Relaxed structures: amorphous SiO2/HfO2 with an oxide layer of 75% Bi and 25% Sn

Each slab has the added oxide between SiO2 below and HfO2 above. Learned potentials melted, quenched and relaxed it. DFT then relaxed only its middle, for up to 12 steps.

A slab (Bi6Hf24O109Si24Sn2), relaxed in r2SCAN:
165
Lattice="10.5 0 0 0 10.5 0 0 0 30" pbc="T T F"
O 3.506 0.895 5.351
O 6.03 0.002 5.478
O 0.724 1.404 5.501
O 8.492 1.073 5.579
O 3.828 8.836 5.79
Si 4.524 10.298 6.014
Si 2.151 1.126 6.234
Si 7.138 0.727 6.424
Si 9.848 1.529 6.358
O 7.426 4.479 6.407
O 1.508 7.546 6.351
O 4.62 3.964 6.463
O 1.972 4.996 6.56
O 9.909 5.659 6.641
O 9.697 3.078 6.765
Si 2.565 8.672 6.834
O 6.497 2.115 6.994
Si 0.924 6.165 7.025
O 1.912 10.171 6.956
O 2.488 2.455 7.13
Si 6.124 3.7 7.066
Si 3.104 3.962 7.13
Si 8.919 4.444 7.113
O 7.571 10.186 7.607
O 4.598 0.019 7.652
O 9.974 0.565 7.671
O 3.237 8.404 8.309
Si 8.942 10.105 8.489
O 6.092 4.233 8.609
O 3.309 4.565 8.595
O 0.801 6.593 8.594
O 8.658 4.427 8.732
O 9.435 8.549 8.724
Si 4.135 9.627 8.937
Si 10.464 7.61 9.534
Si 7.321 4.222 9.666
O 3.266 0.228 9.786
O 8.819 0.292 9.92
O 5.254 9.146 9.971
Si 3.14 3.854 10.06
O 2.032 2.534 10.265
O 4.356 2.782 10.396
O 0.928 8.624 10.352
O 9.599 6.666 10.547
O 7.337 2.911 10.568
O 7.183 5.518 10.633
Si 3.316 1.519 10.733
O 7.373 8.073 10.725
O 2.602 4.872 11.173
Si 8.099 6.732 11.178
Si 6.184 9.01 11.302
Si 8.603 0.105 11.505
Bi 0.505 3.92 11.618
O 6.981 10.385 11.711
Si 0.615 9.083 11.887
O 9.523 9.37 12.015
O 3.599 1.101 12.264
O 8.969 1.444 12.296
O 1.419 10.379 12.368
Bi 7.254 2.583 12.639
O 5.472 8.416 12.594
O 8.72 4.09 12.733
O 1.067 7.819 12.732
O 8.204 6.646 12.79
Bi 4.362 5.934 13.034
O 1.243 3.021 13.182
Si 2.693 0.231 13.35
O 0.054 5.569 13.475
Si 8.892 5.429 13.624
Si 1.107 6.78 13.932
O 3.363 9.362 13.862
O 5.308 4.37 14.117
O 2.578 6.211 14.14
O 2.333 1.084 14.64
O 5.4 6.928 14.706
Sn 5.1 8.886 14.655
O 6.18 10.498 15.035
Hf 1.053 2.519 15.123
O 8.363 5.323 15.109
O 0.318 7.402 15.201
O 9.619 2.222 15.357
O 9.639 9.863 15.613
O 1.677 4.22 16.003
Bi 5.965 5.242 15.953
Si 10.161 8.508 16.271
O 4.795 8.88 16.718
O 4.033 5.483 16.772
O 8.889 7.613 16.848
Hf 9.54 0.902 16.879
Bi 9.946 5.581 16.871
Bi 5.621 0.491 17.008
O 0.953 1.67 17.007
Si 2.567 4.991 17.127
O 0.833 8.804 17.32
O 7.634 1.51 17.431
O 1.62 6.242 17.565
O 2.607 4.001 18.456
O 6.513 6.838 18.504
O 9.259 9.715 18.549
O 9.614 4.212 18.611
O 6.418 9.517 18.611
O 2.962 1.114 18.663
O 6.607 4.007 18.668
Hf 4.854 8.033 18.698
O 9.906 1.662 18.905
Hf 1.421 2.27 18.921
O 9.923 6.857 18.955
Sn 1.254 7.785 18.99
Hf 8.176 7.953 18.986
O 2.991 8.761 18.958
Hf 8.129 2.772 19.096
O 4.361 6.264 19.706
Hf 6.253 5.252 20.133
Hf 2.993 10.428 20.235
Hf 9.817 0.042 20.29
Hf 2.942 4.914 20.334
O 7.938 1.184 20.382
Hf 9.875 5.289 20.36
O 1.382 6.254 20.353
O 8.064 6.328 20.418
O 1.218 0.981 20.497
O 4.716 0.981 20.5
Hf 6.335 10.47 20.453
O 0.885 9.012 20.591
O 1.173 3.701 20.662
O 4.878 8.878 20.655
O 8.258 3.832 20.806
O 4.685 3.962 20.806
O 8.161 9.047 20.758
O 2.903 4.906 22.406
O 6.408 4.905 22.402
O 9.918 4.905 22.406
O 2.912 10.154 22.414
O 6.415 10.155 22.416
O 9.916 10.156 22.41
O 2.915 2.378 22.607
O 6.419 2.38 22.604
O 9.917 2.379 22.609
O 2.91 7.63 22.607
O 6.412 7.629 22.599
O 9.911 7.63 22.602
Hf 1.165 3.496 22.895
Hf 4.665 3.495 22.888
Hf 8.168 3.494 22.891
Hf 1.161 8.747 22.895
Hf 4.662 8.747 22.898
Hf 8.163 8.747 22.894
Hf 2.916 0.909 23.997
Hf 6.417 0.912 23.997
Hf 9.917 0.908 23.998
Hf 2.908 6.157 23.992
Hf 6.41 6.159 23.987
Hf 9.911 6.161 23.991
O 1.168 2.059 24.425
O 4.669 2.059 24.417
O 8.166 2.059 24.424
O 1.162 4.867 24.368
O 4.658 4.866 24.357
O 8.161 4.869 24.358
O 1.157 7.309 24.421
O 4.663 7.306 24.419
O 8.158 7.309 24.418
O 1.164 10.116 24.369
O 4.665 10.117 24.371
O 8.17 10.116 24.368

A slab (Bi6Hf24O109Si24Sn2), relaxed in r2SCAN:
165
Lattice="10.5 0 0 0 10.5 0 0 0 30" pbc="T T F"
O 4.682 3.587 5.437
O 3.889 1.062 5.521
O 7.399 4.626 5.549
O 5.248 6.187 5.515
O 4.439 8.883 5.611
O 2.062 2.992 5.874
Si 5.783 4.693 5.933
O 0.279 1.008 5.954
O 9.86 3.636 6.125
Si 3.622 2.554 6.16
O 8.658 9.953 6.21
O 9.553 6.292 6.283
Si 5.192 7.603 6.309
Si 4.602 10.347 6.319
Si 0.587 2.57 6.446
Si 8.778 4.847 6.45
O 6.201 0.14 6.486
O 6.732 8.081 6.586
O 0.325 8.695 6.721
Si 10.162 10.208 6.751
Si 7.301 9.563 6.989
Si 10.303 7.266 7.375
O 5.727 4.439 7.525
O 4.367 7.405 7.68
O 3.867 2.398 7.78
O 4.069 10.345 7.864
O 8.222 4.952 7.996
O 1.017 6.368 7.991
O 0.714 2.523 8.062
O 10.142 0.188 8.305
O 9.318 7.638 8.619
O 7.586 9.566 8.591
Si 6.739 4.906 8.683
Si 4.22 1.172 8.806
Si 10.347 1.604 9.073
Si 4.479 6.776 9.153
O 8.908 2.276 9.325
O 3.249 5.7 9.284
O 5.946 6.149 9.315
Si 1.651 5.98 9.392
Si 8.506 8.634 9.587
O 5.606 1.166 9.651
O 0.765 4.725 9.883
O 3.081 1.394 9.969
O 7.053 3.989 9.99
O 4.265 7.865 10.335
O 0.549 1.288 10.463
O 1.399 7.177 10.456
O 7.501 7.758 10.513
Si 8.21 3.018 10.582
O 9.464 9.354 10.7
Si 1.96 1.724 11.09
Si 6.128 0.967 11.199
Si 0.457 4.268 11.404
O 7.397 1.935 11.472
O 9.412 3.727 11.459
O 6.547 9.942 11.502
O 1.661 3.212 11.687
Si 6.987 8.427 11.897
Si 4.184 7.934 11.959
Si 1.37 6.992 12.07
O 4.947 1.318 12.261
Si 9.688 9.186 12.335
O 2.305 0.91 12.432
O 0.698 5.534 12.401
O 3.869 9.421 12.431
O 2.949 7.024 12.536
O 5.704 7.61 12.492
O 0.436 8.157 12.658
O 8.277 8.491 12.884
O 9.994 0.065 13.049
Si 3.766 0.431 12.957
O 3.72 0.574 14.538
Bi 0.558 0.457 14.864
O 9.136 1.067 15.551
O 0.543 2.918 15.683
O 10.224 8.96 15.723
O 1.598 6.41 15.852
Bi 5.235 0.366 16.028
O 4.9 8.78 16.051
Bi 9.312 7.019 16.337
Bi 1.907 4.363 16.494
O 7.716 8.592 16.638
Bi 9.198 2.97 16.784
Bi 2.576 7.98 16.826
Hf 9.034 10.125 17.008
O 0.356 0.345 17.441
O 3.776 0.474 17.419
O 0.124 4.889 17.427
O 4.141 6.632 17.401
Hf 5.99 7.801 17.426
O 7.535 0.967 17.512
O 7.255 6.184 17.475
O 9.812 7.433 18.353
O 9.663 2.36 18.808
O 5.987 9.388 18.877
O 2.104 7.18 18.972
O 2.091 1.984 19.104
O 2.194 4.661 19.093
O 5.514 4.496 19.205
O 9.037 10.05 19.207
O 5.482 1.615 19.342
Hf 0.39 5.865 19.271
O 5.601 7.012 19.348
O 2.124 9.879 19.3
Sn 7.186 0.567 19.418
Sn 3.686 0.732 19.395
Hf 0.471 0.761 19.384
O 9.041 4.9 19.387
Hf 7.207 5.698 19.459
Hf 3.836 5.919 19.453
O 7.525 2.152 20.633
O 7.617 7.353 20.639
Hf 5.562 3.175 20.731
Hf 2.095 3.301 20.7
Hf 9.205 3.319 20.672
Hf 2.052 8.477 20.691
Hf 5.631 8.496 20.74
Hf 9.19 8.592 20.68
O 0.289 7.366 20.791
O 3.781 7.374 20.91
O 0.352 2.139 21.004
O 3.764 2.144 21.002
O 4.065 9.904 21.015
O 0.439 4.701 21.082
O 0.347 9.908 21.129
O 7.261 4.568 21.202
O 3.841 4.667 21.153
O 7.277 9.889 21.15
O 2.114 3.516 22.809
O 5.612 3.516 22.808
O 9.107 3.517 22.811
O 2.123 8.766 22.805
O 5.624 8.765 22.81
O 9.118 8.768 22.806
O 2.116 0.795 22.999
O 5.617 0.794 23.006
O 9.116 0.798 23.003
O 2.117 6.045 23.003
O 5.619 6.045 23.005
O 9.118 6.045 23.004
Hf 0.366 4.932 23.292
Hf 3.867 4.932 23.29
Hf 7.366 4.93 23.293
Hf 0.366 10.183 23.285
Hf 3.866 10.181 23.289
Hf 7.367 10.181 23.292
Hf 2.113 2.267 24.392
Hf 5.613 2.269 24.394
Hf 9.113 2.268 24.396
Hf 2.12 7.519 24.391
Hf 5.621 7.518 24.395
Hf 9.12 7.518 24.392
O 0.365 1.12 24.816
O 3.861 1.123 24.815
O 7.365 1.121 24.82
O 0.359 3.563 24.765
O 3.862 3.566 24.766
O 7.357 3.563 24.769
O 0.37 6.372 24.819
O 3.869 6.375 24.815
O 7.371 6.371 24.82
O 0.369 8.814 24.758
O 3.871 8.817 24.766
O 7.372 8.815 24.768

A slab (Bi6Hf24O109Si24Sn2), relaxed in r2SCAN:
165
Lattice="10.5 0 0 0 10.5 0 0 0 30" pbc="T T F"
O 6.951 3.549 5.481
O 6.337 0.711 5.55
O 8.089 6.135 5.806
O 4.456 2.57 5.851
O 9.718 8.455 5.863
Si 6.037 2.273 5.992
O 7.079 8.586 6.033
O 1.895 8.942 6.015
O 0.237 0.528 6.158
Si 8.378 7.651 6.398
O 2.039 2.406 6.488
Si 7.242 4.876 6.453
O 3.613 6.975 6.542
Si 0.393 9.435 6.457
O 4.548 9.423 6.522
Si 6.135 9.835 6.472
O 5.799 5.492 6.847
Si 3.227 8.515 6.87
O 9.952 2.892 6.979
Si 0.662 1.818 7.064
Si 3.451 2.865 7.107
O 3.433 4.455 7.389
Si 4.321 5.8 7.413
O 6.229 2.314 7.59
O 8.01 4.345 7.798
O 8.595 7.397 7.986
O 6.647 10.227 7.969
O 0.296 9.447 8.07
Si 8.977 3.139 8.261
O 2.76 8.645 8.444
O 3.767 2.085 8.524
Si 6.831 1.205 8.59
O 0.946 1.65 8.674
O 8.358 1.677 8.692
O 4.397 6.359 8.909
Si 1.286 8.733 9.131
O 0.512 7.299 9.308
Si 9.351 7.297 9.441
O 9.851 3.544 9.538
O 5.994 1.405 9.933
Si 4.348 1.486 9.936
Si 0.482 2.449 10.033
O 3.866 10.471 10.107
O 8.944 5.917 10.177
Si 3.922 6.43 10.423
O 2.421 5.857 10.502
O 8.871 8.484 10.477
O 1.64 9.297 10.618
O 1.626 3.37 10.692
O 3.974 7.959 10.904
O 10.255 1.517 11.102
Si 3.208 9.367 11.081
O 4.042 2.258 11.31
O 4.866 5.546 11.397
Si 1.738 4.778 11.496
Si 9.211 5.548 11.75
Bi 8.354 2.112 11.803
O 0.315 5.336 12.001
Si 8.375 8.424 12.059
O 6.826 8.915 12.118
O 8.473 4.205 12.246
O 8.672 6.879 12.554
O 2.781 4.63 12.736
O 3.537 9.685 12.654
Si 4.374 4.941 12.825
Si 4.577 2.1 12.863
O 5.772 0.993 13.006
O 9.242 9.431 12.99
O 5.23 3.587 13.145
Sn 5.465 9.504 13.445
O 1.012 0.139 13.491
O 9.083 1.519 13.637
Si 9.93 0.127 13.873
O 3.347 1.943 13.875
O 4.67 5.987 13.98
Sn 2.629 0.266 14.586
O 6.08 8.06 14.691
Bi 7.266 3.884 15.132
O 4.428 10.093 15.092
Si 5.35 6.729 15.256
O 9.841 10.422 15.465
O 6.484 5.74 15.91
O 5.934 2.642 16.142
O 0.911 2.96 16.104
O 4.179 6.952 16.333
O 1.9 0.071 16.437
O 9.361 6.202 16.476
Bi 6.077 0.606 16.636
O 1.416 6.24 16.569
Bi 0.123 7.971 16.607
O 8.677 3.73 16.688
Hf 0.118 1.217 16.896
Hf 0.139 4.528 17.037
O 8.581 1.117 17.39
O 4.277 0.843 17.747
Bi 3.293 2.975 17.919
Hf 3.024 6.679 17.894
Bi 7.81 6.429 17.974
O 1.652 8.311 18.323
O 10.328 2.815 18.432
O 1.7 4.765 18.499
O 6.848 8.937 18.511
O 0.024 10.46 18.517
Hf 8.189 2.886 18.583
O 6.818 4.471 18.571
O 9.479 8.054 18.557
O 6.666 1.368 18.68
O 2.025 1.488 18.732
O 4.07 8.272 18.75
Hf 2.872 10.073 18.655
O 9.396 5.066 19.035
O 4.182 5.506 18.952
Hf 8.326 10.287 19.106
O 4.286 3.006 19.802
O 8.895 1.649 20.029
Hf 5.603 8.563 20.035
Hf 0.369 1.326 20.132
Hf 0.532 4.817 20.137
Hf 5.591 4.754 20.111
Hf 0.333 8.517 20.076
O 4.252 10.263 20.185
Hf 5.433 1.394 20.253
O 6.409 6.658 20.512
O 1.642 10.055 20.529
O 1.215 6.645 20.598
O 1.292 3.076 20.739
O 6.722 3.072 20.713
O 9.464 9.79 20.671
O 6.784 10.181 20.692
O 0.286 1.347 22.302
O 5.534 1.347 22.308
O 0.286 4.848 22.303
O 5.535 4.847 22.309
O 0.286 8.346 22.304
O 5.536 8.346 22.308
O 2.813 1.342 22.503
O 8.061 1.342 22.504
O 2.813 4.842 22.502
O 8.062 4.843 22.503
O 2.814 8.342 22.5
O 8.064 8.341 22.504
Hf 1.701 3.092 22.786
Hf 6.949 3.092 22.792
Hf 1.7 6.592 22.786
Hf 6.95 6.592 22.792
Hf 1.701 10.092 22.787
Hf 6.95 10.091 22.793
Hf 4.286 1.341 23.893
Hf 9.538 1.341 23.887
Hf 4.285 4.841 23.892
Hf 9.537 4.842 23.889
Hf 4.285 8.341 23.891
Hf 9.538 8.34 23.89
O 0.333 3.093 24.259
O 3.14 3.093 24.314
O 5.582 3.094 24.266
O 8.393 3.092 24.314
O 0.334 6.595 24.261
O 3.14 6.592 24.314
O 5.581 6.595 24.266
O 8.392 6.591 24.317
O 0.333 10.096 24.26
O 3.141 10.092 24.315
O 5.582 10.094 24.265
O 8.393 10.091 24.316

A slab (Bi6Hf24O109Si24Sn2), relaxed in r2SCAN:
165
Lattice="10.5 0 0 0 10.5 0 0 0 30" pbc="T T F"
O 7.549 8.555 5.418
O 9.002 6.321 5.599
O 10.416 8.448 5.554
O 5.518 10.246 5.762
O 6.22 2.295 5.949
Si 8.935 7.883 5.959
O 3.552 1.296 6.059
O 8.865 1.651 6.142
O 2.024 6.709 6.211
O 2.268 9.375 6.171
O 0.997 1.225 6.288
Si 5.123 1.172 6.439
O 8.237 4.099 6.409
O 0.493 4.634 6.357
Si 1.264 8.144 6.458
Si 6.49 9.203 6.497
Si 9.44 5.14 6.627
Si 2.34 0.419 6.693
Si 7.66 2.62 6.661
Si 10.136 1.412 7.112
Si 1.809 5.321 7.078
O 3.163 4.462 7.38
O 5.609 8.139 7.352
O 7.305 10.165 7.545
O 8.773 8.165 7.567
O 9.89 0.076 7.991
O 0.75 8.021 8.007
O 5.156 1.197 8.077
O 10.246 2.674 8.141
O 9.471 5.821 8.105
O 2.434 0.303 8.303
O 7.465 2.416 8.265
Si 8.641 9.618 8.269
O 1.423 5.681 8.631
O 5.323 3.706 8.777
Si 4.047 4.688 8.772
O 4.529 6.225 8.783
Si 0.167 6.698 8.803
Si 5.025 7.752 8.828
Si 6.013 2.256 8.974
O 3.753 8.69 9.244
Si 10.28 2.959 9.743
Si 2.875 10.014 9.661
O 8.418 9.307 9.848
O 6.187 7.87 9.899
O 1.318 2.727 10.202
O 3.399 4.35 10.195
O 9.923 4.444 10.328
O 6.268 1.644 10.414
O 10.499 6.899 10.394
O 3.698 0.643 10.522
O 9.238 2.005 10.521
O 1.695 9.551 10.687
Si 7.308 8.604 10.809
Si 2.257 3.691 11.098
Si 0.033 5.568 11.363
O 7.631 3.883 11.556
O 6.552 9.777 11.646
Si 6.4 0.872 11.837
O 1.486 4.941 11.783
O 7.755 7.393 11.775
Si 8.619 2.638 11.904
Si 3.578 1.19 12.05
Bi 6.641 5.587 12.103
O 2.922 2.691 12.194
Si 1.484 9.611 12.333
O 5.07 1.33 12.635
O 7.695 1.474 12.587
O 9.794 5.947 12.72
O 0.113 10.3 12.82
O 2.679 0.152 12.874
O 9.835 2.99 12.898
O 1.799 8.179 13.007
Bi 0.485 1.625 14.037
O 7.568 5.387 13.953
Si 9.034 6.13 14.161
O 5.837 10.122 14.534
O 8.753 7.655 14.622
Bi 6.232 8.152 14.591
Bi 2.409 7.191 14.751
Bi 6.687 2.858 15.218
O 9.949 5.436 15.293
O 4.048 8.349 15.329
O 4.8 3.816 15.389
O 9.441 1.952 15.503
O 1.4 3.43 15.545
O 3.491 1.114 15.845
O 1.19 8.159 16.145
Hf 3.217 2.968 16.202
Sn 9.905 3.727 16.258
Hf 4.772 10.161 16.347
Bi 9.572 8.841 16.403
O 6.219 1.312 16.587
O 6.537 8.658 16.588
O 7.823 4.016 16.735
O 8.733 7.518 17.841
O 3.312 9.639 17.812
O 2.945 3.43 18.104
O 0.147 3.782 18.09
O 3.165 6.488 18.122
Sn 1.928 8.273 18.208
O 0.349 9.598 18.173
O 5.556 3.154 18.35
O 0.659 6.668 18.426
O 5.59 10.128 18.392
O 6.074 6.538 18.467
Hf 6.731 1.365 18.554
Hf 6.921 4.675 18.631
Hf 6.98 8.459 18.624
O 8.174 10.396 18.608
Hf 1.834 5.02 18.767
O 8.032 2.745 19.157
O 8.539 5.142 19.681
Hf 4.438 6.614 19.831
Hf 9.655 6.841 19.802
Hf 9.773 10.026 19.839
Hf 4.115 10.075 19.843
O 3.19 1.321 19.896
Hf 4.195 3.037 19.883
Hf 9.758 3.267 19.886
O 3.084 8.29 19.977
O 0.014 1.413 20.238
O 3.204 4.899 20.201
O 8.372 8.376 20.158
O 5.715 1.389 20.324
O 5.724 4.822 20.331
O 5.631 8.37 20.279
O 0.511 4.893 20.362
O 0.426 8.405 20.402
O 4.493 3.143 21.991
O 9.745 3.146 21.982
O 4.494 6.639 21.991
O 9.746 6.638 21.981
O 4.498 10.139 21.989
O 9.749 10.138 21.981
O 1.773 3.134 22.183
O 7.02 3.138 22.186
O 1.773 6.634 22.185
O 7.022 6.637 22.187
O 1.776 10.135 22.18
O 7.023 10.137 22.182
Hf 0.663 1.383 22.465
Hf 5.91 1.387 22.475
Hf 0.659 4.885 22.468
Hf 5.908 4.888 22.477
Hf 0.663 8.383 22.466
Hf 5.911 8.388 22.475
Hf 3.244 3.133 23.576
Hf 8.498 3.137 23.569
Hf 3.245 6.633 23.576
Hf 8.499 6.635 23.57
Hf 3.245 10.133 23.573
Hf 8.499 10.136 23.567
O 4.541 1.387 23.947
O 9.793 1.389 23.935
O 4.538 4.888 23.95
O 9.791 4.89 23.942
O 4.541 8.386 23.946
O 9.793 8.386 23.938
O 2.099 1.382 23.997
O 7.354 1.386 23.996
O 2.098 4.882 23.998
O 7.351 4.887 24
O 2.099 8.385 23.997
O 7.353 8.389 23.997

A slab (Bi6Hf24O109Si24Sn2), relaxed in r2SCAN:
165
Lattice="10.5 0 0 0 10.5 0 0 0 30" pbc="T T F"
O 5.884 4.93 5.39
O 6.747 2.186 5.476
O 7.482 9.965 5.542
O 4.007 6.961 5.674
O 6.456 7.503 5.688
O 4.28 2.982 5.839
O 2.08 8.963 5.882
O 2.395 1.121 5.958
Si 5.82 3.424 6.046
O 1.711 3.65 6.042
O 1.597 6.34 6.011
Si 5.43 6.338 6.117
Si 7.099 0.85 6.342
Si 2.645 7.499 6.364
O 8.898 7.745 6.401
Si 7.484 8.54 6.354
Si 2.865 2.581 6.479
O 9.919 5.189 6.461
Si 1.023 4.974 6.653
Si 1.762 10.338 6.713
O 0.201 0.15 7.042
O 5.765 0.5 7.242
Si 9.241 6.435 7.291
O 8.332 1.097 7.362
O 6.34 3.605 7.587
O 5.428 6.012 7.732
O 7.07 8.876 7.902
O 7.943 5.783 7.982
O 2.886 7.628 7.968
O 3.097 2.569 8.078
Si 9.657 0.679 8.172
O 2.472 10.2 8.156
O 1.308 4.886 8.255
Si 6.574 5.019 8.369
O 10.321 6.966 8.412
Si 6.027 9.979 8.492
Si 3.154 8.936 8.89
O 10.076 2.051 8.967
O 4.735 9.194 9.02
Si 0.53 5.822 9.341
O 9.332 10.11 9.33
Si 3.062 2.722 9.67
O 6.78 10.423 9.839
O 6.617 4.745 9.939
O 9.84 4.968 10.039
O 3.453 1.242 10.221
O 1.593 3.093 10.249
Si 0.315 2.125 10.417
O 3.97 3.873 10.358
O 2.591 9.157 10.417
O 1.456 6.389 10.527
Si 8.192 9.922 10.502
O 0.954 0.705 10.94
Si 2.521 0.179 11.024
O 8.576 8.539 11.243
O 9.84 2.814 11.509
Si 6.777 4.298 11.482
Si 9.643 4.436 11.55
O 8.26 0.507 11.72
O 6.882 2.711 11.664
Si 3.992 4.224 11.97
O 8.179 4.866 12.086
Si 1.48 6.106 12.154
O 5.466 4.849 12.264
O 2.896 5.327 12.442
O 3.052 0.233 12.543
O 0.288 5.032 12.507
Si 7.161 1.385 12.573
O 5.639 0.767 12.704
Bi 10.178 9.09 12.671
O 3.798 2.813 12.753
O 1.153 7.418 13.002
Si 4.171 1.259 13.203
O 7.83 1.505 14.015
O 9.102 9.193 14.375
O 3.971 1.205 14.782
Bi 9.434 3.532 15.272
Bi 4.814 7.818 15.463
Hf 8.022 10.494 15.535
O 6.354 9.274 15.658
Bi 2.977 2.757 15.886
O 9.584 1.587 16.133
O 6.042 6.421 16.199
O 7.792 4.238 16.296
O 4.751 3.572 16.379
O 0.189 4.866 16.408
O 6.742 1.291 16.516
Bi 0.444 6.87 16.86
Bi 5.097 0.022 17.34
O 3.01 1.268 17.287
O 3.762 8.249 17.274
O 8.813 9.897 17.328
Hf 6.354 3.025 17.44
Hf 7.411 5.958 17.481
O 9.061 7.123 17.721
Sn 9.552 1.149 18.147
O 8.193 2.521 18.502
O 0.687 2.175 18.66
O 6.764 4.574 18.732
O 1.379 6.875 18.798
O 5.307 2.191 18.938
O 6.785 7.191 18.945
O 6.539 10.053 18.901
O 1.398 9.928 19.007
Sn 2.509 1.207 19.229
Hf 2.905 8.382 19.18
Hf 8.103 8.752 19.21
O 3.932 10.228 19.365
O 2.834 3.084 19.843
O 9.194 10.486 19.774
O 9.843 4.804 20.071
Hf 8.128 3.397 20.333
O 4.339 7.852 20.324
O 9.644 8.107 20.447
Hf 0.787 3.269 20.58
Hf 0.403 6.488 20.627
Hf 5.663 0.034 20.706
Hf 4.721 3.083 20.712
O 4.563 5.067 20.702
Hf 5.796 6.537 20.675
Hf 0.325 9.909 20.752
O 9.594 2.306 20.863
O 1.491 1.208 21.071
O 6.866 1.712 21.073
O 1.684 8.337 21.066
O 6.959 8.687 21.084
O 1.664 5.037 21.209
O 7.233 5.016 21.229
O 4.219 1.288 21.33
O 0.537 3.224 22.797
O 5.788 3.223 22.791
O 0.54 6.722 22.787
O 5.791 6.724 22.785
O 0.541 10.236 22.787
O 5.792 10.234 22.789
O 3.062 3.223 22.991
O 8.313 3.227 22.994
O 3.062 6.721 22.976
O 8.313 6.728 22.982
O 3.066 10.227 22.978
O 8.316 10.23 22.985
Hf 1.946 1.474 23.277
Hf 7.198 1.478 23.279
Hf 1.945 4.971 23.276
Hf 7.198 4.976 23.274
Hf 1.95 8.474 23.264
Hf 7.2 8.478 23.272
Hf 4.533 3.222 24.374
Hf 9.781 3.226 24.38
Hf 4.53 6.721 24.364
Hf 9.782 6.727 24.369
Hf 4.532 10.223 24.369
Hf 9.785 10.228 24.372
O 5.822 1.476 24.748
O 0.572 4.979 24.748
O 5.821 4.975 24.741
O 0.573 8.478 24.731
O 5.821 8.475 24.736
O 0.574 1.474 24.751
O 3.382 1.469 24.803
O 8.634 1.476 24.808
O 3.383 4.977 24.8
O 8.632 4.982 24.802
O 3.383 8.472 24.789
O 8.634 8.477 24.8
